Relaxed structures: Pbam Bi2Al4O9(010) on P21/c La2Si2O7(011)

2 cells of Bi2Al4O9(010) on 1 of La2Si2O7(011), with [001] along [100]; the film is strained by +2.5% and −4.5% in the plane and +0.4% along its normal. The learned potential PET-MAD placed the film on the substrate, for up to three pairs of terminations. DFT then relaxed up to 6 Å on each side of the interface, with the rest of the substrate held and the rest of the film rigid, and the same atoms of each slab alone.

The strained slab of Pbam Bi2Al4O9(010) alone (40 Al, 20 Bi and 90 O atoms), relaxed in r2SCAN+rVV10:
150
Lattice="5.4243 0 0 -0.0936 15.7818 0 0 0 34.56" pbc="T T F"
Bi 4.071 3.196 6.519
Bi 4.023 11.087 6.519
O 0.421 4.112 6.705
O 0.374 12.003 6.706
O 3.087 4.487 7.742
O 3.039 12.378 7.742
Al 1.458 3.962 8.089
Al 1.411 11.852 8.089
O 4.235 2 8.283
O 4.188 9.89 8.284
O 1.51 2.181 8.413
O 1.463 10.072 8.413
Al 0.166 1.248 9.267
Al 2.833 1.258 9.276
Al 0.119 9.139 9.268
Al 2.785 9.149 9.276
O 0.988 4.869 9.512
O 0.941 12.76 9.512
O 1.487 0.021 9.611
O 1.44 7.911 9.611
O 4.204 0.125 9.748
O 4.157 8.016 9.748
Al 1.346 6.327 10.411
Al 1.299 14.218 10.411
Bi 4.237 4.052 10.451
Bi 4.19 11.943 10.451
O 0.103 2.28 10.803
O 2.829 2.255 10.819
O 2.782 10.146 10.819
O 0.055 10.171 10.803
O 2.749 6.201 11.495
O 2.703 14.092 11.495
O 0.028 6.266 11.582
O -0.018 14.157 11.582
Al 1.465 2.495 11.925
Bi 4.068 7.851 11.88
Al 1.419 10.386 11.925
Bi 4.021 15.742 11.88
O 1.418 4.141 12.53
O 1.371 12.032 12.53
O 4.14 4.135 12.617
O 4.094 12.026 12.617
O 1.438 1.295 13.211
Al 0.104 5.245 13.218
Al 2.726 5.246 13.215
O 1.391 9.186 13.211
Al 0.057 13.136 13.218
Al 2.679 13.137 13.215
O 4.126 6.361 13.785
O 4.08 14.252 13.785
O 1.413 6.345 13.914
O 1.366 14.236 13.914
Al 1.445 0.112 14.496
Bi 4.135 2.648 14.547
Al 1.398 8.003 14.496
Bi 4.088 10.539 14.547
O 0.063 4.249 14.899
O 2.776 4.247 14.895
O 0.017 12.14 14.899
O 2.729 12.138 14.895
O 0.084 0.303 15.601
O 2.802 0.304 15.605
O 0.037 8.194 15.601
O 2.755 8.195 15.605
Al 1.421 4.057 16.006
Bi 4.11 6.591 15.954
Al 1.374 11.948 16.006
Bi 4.063 14.482 15.954
O 1.436 2.396 16.581
O 1.389 10.287 16.581
O 4.15 2.414 16.712
O 4.103 10.305 16.712
Al 0.128 1.3 17.283
Al 2.749 1.302 17.286
O 1.415 5.25 17.283
Al 0.081 9.191 17.283
Al 2.702 9.193 17.286
O 1.368 13.141 17.283
O 4.151 0.187 17.854
O 4.104 8.078 17.854
O 1.441 0.203 17.987
O 1.394 8.094 17.987
Bi 4.142 3.903 18.613
Al 1.408 6.436 18.566
Bi 4.096 11.794 18.613
Al 1.361 14.327 18.566
O 0.075 2.302 18.962
O 2.789 2.304 18.964
O 0.028 10.193 18.962
O 2.743 10.195 18.964
O 0.052 6.249 19.677
O 2.768 6.248 19.673
O 0.006 14.14 19.677
O 2.721 14.139 19.673
Bi 4.12 7.85 20.023
Bi 4.073 15.741 20.023
Al 1.431 2.491 20.072
Al 1.385 10.381 20.072
O 1.418 4.146 20.659
O 1.371 12.037 20.659
O 4.128 4.13 20.783
O 4.081 12.02 20.783
O 1.438 1.295 21.348
O 1.391 9.186 21.348
Al 0.104 5.245 21.355
Al 2.726 5.246 21.353
Al 0.057 13.136 21.355
Al 2.679 13.137 21.353
O 4.126 6.361 21.922
O 4.08 14.252 21.922
O 1.416 6.35 22.039
O 1.37 14.241 22.039
Al 1.413 0.105 22.641
Al 1.366 7.996 22.641
Bi 4.191 2.638 22.677
Bi 4.144 10.528 22.677
O 2.81 4.232 22.984
O 2.763 12.123 22.984
O 0.084 4.293 23.072
O 0.038 12.184 23.072
O 0.049 0.348 23.745
O 0.002 8.239 23.745
O 2.776 0.318 23.763
O 2.73 8.209 23.763
Bi 4.014 6.425 24.109
Bi 3.967 14.316 24.109
Al 1.491 4.161 24.154
Al 1.444 12.052 24.154
O 4.095 2.469 24.805
O 4.048 10.36 24.805
O 1.389 2.581 24.952
O 1.858 5.619 25.049
O 1.342 10.472 24.952
O 1.811 13.509 25.049
Al 0.044 1.345 25.285
Al 2.713 1.353 25.295
Al -0.003 9.235 25.285
Al 2.666 9.244 25.295
O 1.368 0.42 26.14
O 1.321 8.31 26.14
O 4.067 0.634 26.306
O 4.02 8.525 26.306
Al 1.374 6.534 26.461
Al 1.327 14.425 26.461
O 5.166 6.013 26.784
O 5.119 13.904 26.784
O 2.398 6.397 27.855
O 2.351 14.288 27.855
Bi 4.187 7.281 28.042
Bi 4.141 15.172 28.042
